Relaxed structures from a DFT study of BF2 adsorbed on Rh(211)

They can include metastable forms and reference structures, such as a clean host or a free molecule. Learned potentials proposed many of the starting structures, and made any amorphous part.

A slab (BF2Rh72), relaxed in rev-vdW-DF2 with the first 36 atoms held:
75
Lattice="10.4379 0 0 -2.0876 10.227 0 0 0 25" pbc="T T F"
Rh 9.394 0.852 6
Rh 7.307 2.557 6
Rh 5.219 4.261 6
Rh 3.131 5.966 6
Rh 1.044 7.67 6
Rh -1.044 9.375 6
Rh 3.479 0 6.778
Rh 1.392 1.704 6.778
Rh -0.696 3.409 6.778
Rh 7.654 5.114 6.778
Rh 5.567 6.818 6.778
Rh 3.479 8.523 6.778
Rh 5.915 0.852 7.556
Rh 3.827 2.557 7.556
Rh 1.74 4.261 7.556
Rh -0.348 5.966 7.556
Rh 8.002 7.67 7.556
Rh 5.915 9.375 7.556
Rh 0 0 8.334
Rh 8.35 1.704 8.334
Rh 6.263 3.409 8.334
Rh 4.175 5.114 8.334
Rh 2.088 6.818 8.334
Rh 0 8.523 8.334
Rh 2.436 0.852 9.112
Rh 0.348 2.557 9.112
Rh 8.698 4.261 9.112
Rh 6.611 5.966 9.112
Rh 4.523 7.67 9.112
Rh 2.436 9.375 9.112
Rh 6.959 0 9.89
Rh 4.871 1.704 9.89
Rh 2.783 3.409 9.89
Rh 0.696 5.114 9.89
Rh -1.392 6.818 9.89
Rh 6.959 8.523 9.89
Rh 9.385 0.843 10.65
Rh 7.296 2.542 10.655
Rh 5.207 4.246 10.652
Rh 3.118 5.956 10.655
Rh 1.034 7.656 10.658
Rh -1.054 9.361 10.653
Rh 1.371 1.682 11.391
Rh 9.723 3.386 11.395
Rh 7.632 5.09 11.393
Rh 5.545 6.796 11.391
Rh 3.461 8.489 11.408
Rh 1.377 10.198 11.396
Rh 5.914 0.847 12.176
Rh 3.822 2.556 12.172
Rh 1.736 4.263 12.184
Rh -0.342 5.963 12.182
Rh 8 7.669 12.174
Rh 5.913 9.377 12.171
Rh 8.35 1.699 13.036
Rh 6.263 3.408 13.038
Rh 4.186 5.1 13.001
Rh -0.004 8.526 13.027
Rh 8.346 10.22 13.036
Rh 2.084 6.801 13.158
Rh 2.421 0.851 13.687
Rh 0.334 2.535 13.691
Rh 8.679 4.248 13.689
Rh 6.603 5.959 13.692
Rh 2.42 9.394 13.698
Rh 4.519 7.657 13.754
Rh 4.838 1.677 14.411
Rh 2.746 3.352 14.418
Rh 0.621 5.042 14.427
Rh 9.007 6.774 14.412
Rh 6.92 8.476 14.411
Rh 4.845 10.204 14.415
B 2.805 6.995 15.177
F 3.231 5.947 15.94
F 2.271 7.991 15.953

A slab (BF2Rh72), relaxed in rev-vdW-DF2 with the first 36 atoms held:
75
Lattice="10.4379 0 0 -2.0876 10.227 0 0 0 25" pbc="T T F"
Rh 9.394 0.852 6
Rh 7.307 2.557 6
Rh 5.219 4.261 6
Rh 3.131 5.966 6
Rh 1.044 7.67 6
Rh -1.044 9.375 6
Rh 3.479 0 6.778
Rh 1.392 1.704 6.778
Rh -0.696 3.409 6.778
Rh 7.654 5.114 6.778
Rh 5.567 6.818 6.778
Rh 3.479 8.523 6.778
Rh 5.915 0.852 7.556
Rh 3.827 2.557 7.556
Rh 1.74 4.261 7.556
Rh -0.348 5.966 7.556
Rh 8.002 7.67 7.556
Rh 5.915 9.375 7.556
Rh 0 0 8.334
Rh 8.35 1.704 8.334
Rh 6.263 3.409 8.334
Rh 4.175 5.114 8.334
Rh 2.088 6.818 8.334
Rh 0 8.523 8.334
Rh 2.436 0.852 9.112
Rh 0.348 2.557 9.112
Rh 8.698 4.261 9.112
Rh 6.611 5.966 9.112
Rh 4.523 7.67 9.112
Rh 2.436 9.375 9.112
Rh 6.959 0 9.89
Rh 4.871 1.704 9.89
Rh 2.783 3.409 9.89
Rh 0.696 5.114 9.89
Rh -1.392 6.818 9.89
Rh 6.959 8.523 9.89
Rh 9.383 0.84 10.655
Rh 7.295 2.543 10.655
Rh 5.209 4.248 10.655
Rh 3.119 5.951 10.656
Rh 1.032 7.656 10.658
Rh -1.055 9.36 10.656
Rh 1.373 1.678 11.396
Rh 9.724 3.384 11.394
Rh 7.634 5.09 11.394
Rh 5.545 6.795 11.396
Rh 3.462 8.497 11.397
Rh 1.371 10.205 11.397
Rh 5.916 0.854 12.181
Rh 3.825 2.563 12.172
Rh 1.737 4.255 12.18
Rh -0.352 5.961 12.177
Rh 7.997 7.666 12.18
Rh 5.922 9.374 12.173
Rh 8.351 1.7 13.034
Rh 6.258 3.409 13.034
Rh 4.17 5.105 13.037
Rh 2.085 6.815 13.04
Rh -0.002 8.519 13.04
Rh 8.343 10.22 13.037
Rh 2.419 0.839 13.699
Rh 0.342 2.544 13.693
Rh 8.688 4.249 13.691
Rh 6.599 5.957 13.693
Rh 4.514 7.651 13.699
Rh 2.42 9.356 13.692
Rh 4.852 1.635 14.435
Rh 2.75 3.363 14.417
Rh 0.658 5.07 14.414
Rh 9.011 6.772 14.414
Rh 6.92 8.481 14.417
Rh 4.807 10.195 14.435
B 6.387 1.427 16.016
F 7.225 2.456 16.255
F 5.89 0.82 17.115

A slab (BF2Rh72), relaxed in rev-vdW-DF2 with the first 36 atoms held:
75
Lattice="10.4379 0 0 -2.0876 10.227 0 0 0 25" pbc="T T F"
Rh 9.394 0.852 6
Rh 7.307 2.557 6
Rh 5.219 4.261 6
Rh 3.131 5.966 6
Rh 1.044 7.67 6
Rh -1.044 9.375 6
Rh 3.479 0 6.778
Rh 1.392 1.704 6.778
Rh -0.696 3.409 6.778
Rh 7.654 5.114 6.778
Rh 5.567 6.818 6.778
Rh 3.479 8.523 6.778
Rh 5.915 0.852 7.556
Rh 3.827 2.557 7.556
Rh 1.74 4.261 7.556
Rh -0.348 5.966 7.556
Rh 8.002 7.67 7.556
Rh 5.915 9.375 7.556
Rh 0 0 8.334
Rh 8.35 1.704 8.334
Rh 6.263 3.409 8.334
Rh 4.175 5.114 8.334
Rh 2.088 6.818 8.334
Rh 0 8.523 8.334
Rh 2.436 0.852 9.112
Rh 0.348 2.557 9.112
Rh 8.698 4.261 9.112
Rh 6.611 5.966 9.112
Rh 4.523 7.67 9.112
Rh 2.436 9.375 9.112
Rh 6.959 0 9.89
Rh 4.871 1.704 9.89
Rh 2.783 3.409 9.89
Rh 0.696 5.114 9.89
Rh -1.392 6.818 9.89
Rh 6.959 8.523 9.89
Rh 9.389 0.846 10.652
Rh 7.296 2.544 10.657
Rh 5.206 4.25 10.66
Rh 3.122 5.957 10.658
Rh 1.036 7.655 10.662
Rh -1.055 9.362 10.658
Rh 1.372 1.681 11.393
Rh 9.722 3.385 11.395
Rh 7.629 5.093 11.399
Rh 5.544 6.797 11.4
Rh 3.462 8.496 11.401
Rh 1.376 10.198 11.398
Rh 5.918 0.845 12.176
Rh 3.824 2.552 12.176
Rh 1.738 4.259 12.178
Rh -0.351 5.961 12.177
Rh 7.994 7.67 12.174
Rh 5.909 9.369 12.176
Rh 8.346 1.696 13.044
Rh 6.262 3.406 13.041
Rh 4.172 5.107 13.028
Rh 2.081 6.813 13.046
Rh -0.004 8.522 13.042
Rh 8.342 10.221 13.044
Rh 2.423 0.844 13.691
Rh 0.337 2.542 13.692
Rh 8.69 4.248 13.692
Rh 6.602 5.954 13.695
Rh 2.424 9.364 13.692
Rh 4.506 7.647 13.796
Rh 4.832 1.665 14.41
Rh 2.746 3.362 14.416
Rh 0.655 5.066 14.414
Rh 9.013 6.773 14.411
Rh 6.941 8.479 14.418
Rh 4.837 10.201 14.419
B 4.157 7.317 15.771
F 4.026 6.096 16.308
F 4.04 8.325 16.661

A slab (BF2Rh72), relaxed in rev-vdW-DF2 with the first 36 atoms held:
75
Lattice="10.4379 0 0 -2.0876 10.227 0 0 0 25" pbc="T T F"
Rh 9.394 0.852 6
Rh 7.307 2.557 6
Rh 5.219 4.261 6
Rh 3.131 5.966 6
Rh 1.044 7.67 6
Rh -1.044 9.375 6
Rh 3.479 0 6.778
Rh 1.392 1.704 6.778
Rh -0.696 3.409 6.778
Rh 7.654 5.114 6.778
Rh 5.567 6.818 6.778
Rh 3.479 8.523 6.778
Rh 5.915 0.852 7.556
Rh 3.827 2.557 7.556
Rh 1.74 4.261 7.556
Rh -0.348 5.966 7.556
Rh 8.002 7.67 7.556
Rh 5.915 9.375 7.556
Rh 0 0 8.334
Rh 8.35 1.704 8.334
Rh 6.263 3.409 8.334
Rh 4.175 5.114 8.334
Rh 2.088 6.818 8.334
Rh 0 8.523 8.334
Rh 2.436 0.852 9.112
Rh 0.348 2.557 9.112
Rh 8.698 4.261 9.112
Rh 6.611 5.966 9.112
Rh 4.523 7.67 9.112
Rh 2.436 9.375 9.112
Rh 6.959 0 9.89
Rh 4.871 1.704 9.89
Rh 2.783 3.409 9.89
Rh 0.696 5.114 9.89
Rh -1.392 6.818 9.89
Rh 6.959 8.523 9.89
Rh 9.383 0.838 10.651
Rh 7.292 2.542 10.657
Rh 5.207 4.244 10.657
Rh 3.12 5.952 10.651
Rh 1.031 7.658 10.655
Rh -1.054 9.36 10.655
Rh 1.373 1.679 11.391
Rh 9.721 3.386 11.392
Rh 7.634 5.089 11.402
Rh 5.549 6.793 11.392
Rh 3.458 8.499 11.39
Rh 1.365 10.194 11.405
Rh 5.909 0.847 12.178
Rh 3.823 2.55 12.178
Rh 1.737 4.261 12.174
Rh -0.347 5.968 12.181
Rh 8.005 7.671 12.181
Rh 5.915 9.372 12.174
Rh 0 0.006 13.02
Rh 8.351 1.693 13.034
Rh 6.262 3.408 13.036
Rh 4.164 5.111 13.034
Rh 2.095 6.819 13.018
Rh 0.001 8.522 13.159
Rh 2.43 0.858 13.699
Rh 0.338 2.556 13.689
Rh 8.691 4.227 13.697
Rh 6.578 5.952 13.697
Rh 4.524 7.66 13.689
Rh 2.444 9.371 13.699
Rh 4.843 1.671 14.417
Rh 2.751 3.371 14.414
Rh 0.667 5.064 14.418
Rh 8.994 6.754 14.402
Rh 6.917 8.484 14.417
Rh 4.841 10.187 14.414
B -0.155 8.312 15.344
F 0.897 7.799 16.039
F -0.845 9.251 16.047
